Relaxed crystal structures

Rh4Zn2SnGe (P4/mmm), relaxed in r2SCAN+rVV10:
{"group": "P4/mmm", "cell": {"a": 4.172, "c": 6.456}, "sites": [["Ge", "1a", 0, 0, 0], ["Sn", "1d", 0.5, 0.5, 0.5], ["Zn", "1c", 0.5, 0.5, 0], ["Zn", "1b", 0, 0, 0.5], ["Rh", "4i", 0, 0.5, 0.2343]]}

Rh4GaGeAs2 (Pm), relaxed in r2SCAN+rVV10:
{"group": "Pm", "cell": {"a": 5.605, "b": 3.429, "c": 6.287, "beta": 89.87}, "sites": [["Rh", "1a", 0.003, 0, 0.202], ["Rh", "1b", 0.4882, 0.5, 0.7135], ["Rh", "1b", 0.9982, 0.5, 0.806], ["Rh", "1a", 0.4908, 0, 0.3025], ["As", "1a", 0.173, 0, 0.5736], ["As", "1b", 0.3076, 0.5, 0.0803], ["Ga", "1b", 0.7981, 0.5, 0.4319], ["Ge", "1a", 0.6913, 0, 0.9297]]}

Ni4GaGeSi2 (Pm), relaxed in r2SCAN+rVV10:
{"group": "Pm", "cell": {"a": 5.37, "b": 3.202, "c": 5.773, "beta": 90.13}, "sites": [["Ni", "1a", 0.006, 0, 0.19], ["Ni", "1b", 0.4602, 0.5, 0.6983], ["Ni", "1b", 0.9918, 0.5, 0.8183], ["Ni", "1a", 0.472, 0, 0.3158], ["Si", "1a", 0.1623, 0, 0.5783], ["Si", "1b", 0.2982, 0.5, 0.0846], ["Ga", "1b", 0.7925, 0.5, 0.4297], ["Ge", "1a", 0.6726, 0, 0.9315]]}

RhPd4Ga2Ge (Pbam), relaxed in r2SCAN+rVV10:
{"group": "Pbam", "cell": {"a": 5.432, "b": 10.481, "c": 4.025}, "sites": [["Ge", "2a", 0, 0, 0], ["Ga", "4h", 0.3704, 0.1426, 0.5], ["Rh", "2c", 0, 0.5, 0], ["Pd", "4g", 0.1229, 0.2262, 0], ["Pd", "4h", 0.326, 0.3933, 0.5]]}

Co4GaGeAs2 (Pm), relaxed in r2SCAN+rVV10:
{"group": "Pm", "cell": {"a": 5.316, "b": 3.271, "c": 5.933, "beta": 90.19}, "sites": [["Co", "1a", 0.003, 0, 0.202], ["Co", "1b", 0.4791, 0.5, 0.7138], ["Co", "1b", 0.9986, 0.5, 0.8098], ["Co", "1a", 0.482, 0, 0.3053], ["As", "1a", 0.1781, 0, 0.5806], ["As", "1b", 0.3057, 0.5, 0.0823], ["Ga", "1b", 0.7879, 0.5, 0.4331], ["Ge", "1a", 0.6922, 0, 0.9272]]}

Rh4GeSbAs2 (Pm), relaxed in r2SCAN+rVV10:
{"group": "Pm", "cell": {"a": 5.665, "b": 3.67, "c": 6.183, "beta": 90.05}, "sites": [["Rh", "1a", 0.008, 0, 0.19], ["Rh", "1b", 0.4949, 0.5, 0.7199], ["Rh", "1b", 1.005, 0.5, 0.8154], ["Rh", "1a", 0.4903, 0, 0.3162], ["As", "1a", 0.1991, 0, 0.6017], ["As", "1b", 0.3144, 0.5, 0.0924], ["Sb", "1b", 0.8099, 0.5, 0.4208], ["Ge", "1a", 0.6999, 0, 0.9204]]}

Rh4GaGeAs2 (P1), relaxed in r2SCAN+rVV10:
{"group": "P1", "cell": {"a": 4.765, "b": 4.982, "c": 5.093, "alpha": 89.46, "beta": 89.47, "gamma": 88.01}, "sites": [["Rh", "1a", 0.135, 0.135, 0.135], ["Rh", "1a", 0.383, 0.9405, 0.6257], ["Rh", "1a", 0.8903, 0.6369, 0.4104], ["Rh", "1a", 0.6222, 0.421, 0.9131], ["Ga", "1a", 0.8364, 0.877, 0.8514], ["Ge", "1a", 0.6846, 0.1912, 0.3478], ["As", "1a", 0.1603, 0.3686, 0.7192], ["As", "1a", 0.3516, 0.702, 0.2129]]}

Rh2GaAs (P21), relaxed in r2SCAN+rVV10:
{"group": "P2_1", "cell": {"a": 4.811, "b": 4.862, "c": 4.955, "beta": 92.58}, "sites": [["Rh", "2a", 0.1133, 0, 0.1255], ["Rh", "2a", 0.3656, 0.2407, 0.6231], ["Ga", "2a", 0.4176, 0.7136, 0.8444], ["As", "2a", 0.1012, 0.5449, 0.3219]]}
